Relaxed structures: Pa-3 PtAs2(110) on F-43m InP(110)

1 cell of PtAs2(110) on 2 of InP(110), with [001] along [001]; the film is strained by −1.8% and −1.8% in the plane and +1.5% along its normal. The learned potential PET-MAD placed the film on the substrate, for up to three pairs of terminations. DFT then relaxed up to 6 Å on each side of the interface, with the rest of the substrate held and the rest of the film rigid, and the same atoms of each slab alone.

The interface (44 As, 22 In, 22 P and 22 Pt atoms), relaxed in r2SCAN+rVV10:
110
Lattice="0 5.886 0 -8.3241 0 0 0 0 60.48" pbc="T T F"
P -6.245 4.235 7.252
P -2.083 4.235 7.252
In -4.165 5.468 7.912
In -0.003 5.468 7.912
In -6.24 2.93 9.472
In -2.079 2.93 9.472
P -8.322 1.466 9.572
P -4.16 1.466 9.572
P -6.242 4.383 11.606
P -2.08 4.383 11.606
In -8.322 5.865 11.666
In -4.16 5.865 11.666
P -4.162 1.472 13.712
P 0 1.472 13.712
In -6.243 2.943 13.712
In -2.081 2.943 13.712
In -4.162 0 15.793
In 0 0 15.793
P -6.243 4.415 15.793
P -2.081 4.415 15.793
P -4.162 1.472 17.874
P 0 1.472 17.874
In -6.243 2.943 17.874
In -2.081 2.943 17.874
In -4.162 0 19.955
In 0 0 19.955
P -6.243 4.415 19.955
P -2.081 4.415 19.955
P -4.162 1.472 22.036
P 0 1.472 22.036
In -6.243 2.943 22.036
In -2.081 2.943 22.036
In -0.012 5.832 24.046
P -2.111 4.397 24.14
In -4.191 5.872 24.106
P -6.254 4.379 24.164
P -0.036 1.481 26.052
P -4.207 1.485 26.173
In -2.114 2.916 26.239
In -6.283 2.931 26.308
In -0.026 5.72 27.944
In -4.181 5.847 28.173
P -2.12 4.328 28.366
P -6.259 4.389 28.423
As -7.438 1.636 29.78
As -3.313 0.318 30.684
Pt -6.765 3.806 30.71
Pt -2.279 3.991 30.738
As -1.346 1.763 30.862
As -6.678 0.222 31.639
As -4.519 3.219 31.711
Pt -4.518 0.983 32.794
As -7.709 3.218 32.919
As -1.348 4.578 32.908
Pt -0.382 0.952 32.975
As -4.542 4.567 33.779
As -2.481 1.645 34.049
As -5.612 1.621 34.996
Pt -6.599 3.893 35.023
Pt -2.474 3.899 35.022
As -7.583 0.269 35.054
As -2.454 0.275 36.01
As -0.375 3.216 36.178
Pt -4.542 0.948 37.168
Pt -0.379 0.947 37.172
As -3.558 3.214 37.17
As -5.531 4.566 37.168
As -0.389 4.564 38.166
As -6.626 1.625 38.329
As -3.444 0.282 39.318
As -1.481 1.611 39.325
Pt -6.623 3.893 39.324
Pt -2.463 3.889 39.32
As -6.617 0.275 40.315
As -4.537 3.216 40.482
Pt -4.541 0.947 41.476
Pt -0.38 0.948 41.473
As -7.72 3.214 41.475
As -1.369 4.566 41.473
As -4.551 4.564 42.471
As -2.464 1.625 42.633
As -7.606 0.282 43.623
As -5.643 1.611 43.63
Pt -6.625 3.889 43.625
Pt -2.461 3.893 43.629
As -2.454 0.275 44.62
As -0.375 3.216 44.787
Pt -4.542 0.948 45.778
Pt -0.379 0.947 45.781
As -3.558 3.214 45.78
As -5.531 4.566 45.778
As -0.389 4.564 46.775
As -6.626 1.625 46.938
As -1.523 1.619 47.9
Pt -6.606 3.893 47.939
Pt -2.494 3.886 47.91
As -3.489 0.279 47.957
As -6.591 0.277 48.922
As -4.536 3.224 49.19
Pt -0.39 0.956 49.976
As -1.335 4.591 49.964
As -7.741 3.181 50.054
Pt -4.556 0.942 50.191
As -4.487 4.581 51.256
As -2.404 1.662 51.374
As -7.694 0.189 52.136
Pt -6.661 3.825 52.082
Pt -2.25 4.031 52.104
As -5.686 1.629 52.393
As -1.629 0.224 53.252

The strained slab of Pa-3 PtAs2(110) alone (44 As and 22 Pt atoms), relaxed in r2SCAN+rVV10:
66
Lattice="0 5.886 0 -8.3241 0 0 0 0 38.4" pbc="T T F"
As -7.432 1.606 7.426
As -3.4 0.183 8.316
As -1.389 1.656 8.524
Pt -6.861 3.746 8.608
Pt -2.419 3.885 8.649
As -6.704 0.225 9.352
As -4.613 3.143 9.417
Pt -4.539 0.926 10.5
As -1.371 4.618 10.635
Pt -0.393 0.956 10.689
As -7.79 3.205 10.722
As -4.571 4.529 11.476
As -2.514 1.618 11.751
As -5.624 1.608 12.717
Pt -2.509 3.88 12.74
As -7.6 0.276 12.786
Pt -6.621 3.891 12.761
As -2.482 0.266 13.737
As -0.402 3.207 13.904
Pt -4.569 0.94 14.895
Pt -0.407 0.939 14.899
As -3.586 3.206 14.897
As -5.558 4.558 14.895
As -0.416 4.556 15.893
As -6.654 1.617 16.055
As -3.471 0.273 17.045
Pt -2.491 3.881 17.047
As -1.508 1.602 17.052
Pt -6.651 3.885 17.051
As -6.644 0.266 18.042
As -4.564 3.207 18.209
Pt -4.569 0.939 19.203
Pt -0.407 0.94 19.2
As -7.748 3.206 19.202
As -1.396 4.558 19.2
As -4.578 4.556 20.198
As -2.491 1.617 20.36
As -7.633 0.273 21.35
As -5.671 1.602 21.357
Pt -6.653 3.881 21.352
Pt -2.489 3.885 21.355
As -2.482 0.266 22.346
As -0.402 3.207 22.514
Pt -4.569 0.94 23.504
Pt -0.407 0.939 23.508
As -3.586 3.206 23.506
As -5.558 4.558 23.504
As -0.416 4.556 24.502
As -6.654 1.617 24.665
As -1.55 1.611 25.627
Pt -2.521 3.877 25.637
As -3.516 0.27 25.683
Pt -6.633 3.885 25.666
As -6.619 0.269 26.649
As -4.563 3.216 26.917
Pt -0.417 0.947 27.703
As -1.362 4.582 27.691
As -7.768 3.173 27.781
Pt -4.584 0.934 27.918
As -4.514 4.573 28.983
As -2.432 1.653 29.101
Pt -6.688 3.817 29.808
Pt -2.277 4.022 29.831
As -7.721 0.18 29.863
As -5.714 1.621 30.12
As -1.656 0.216 30.979
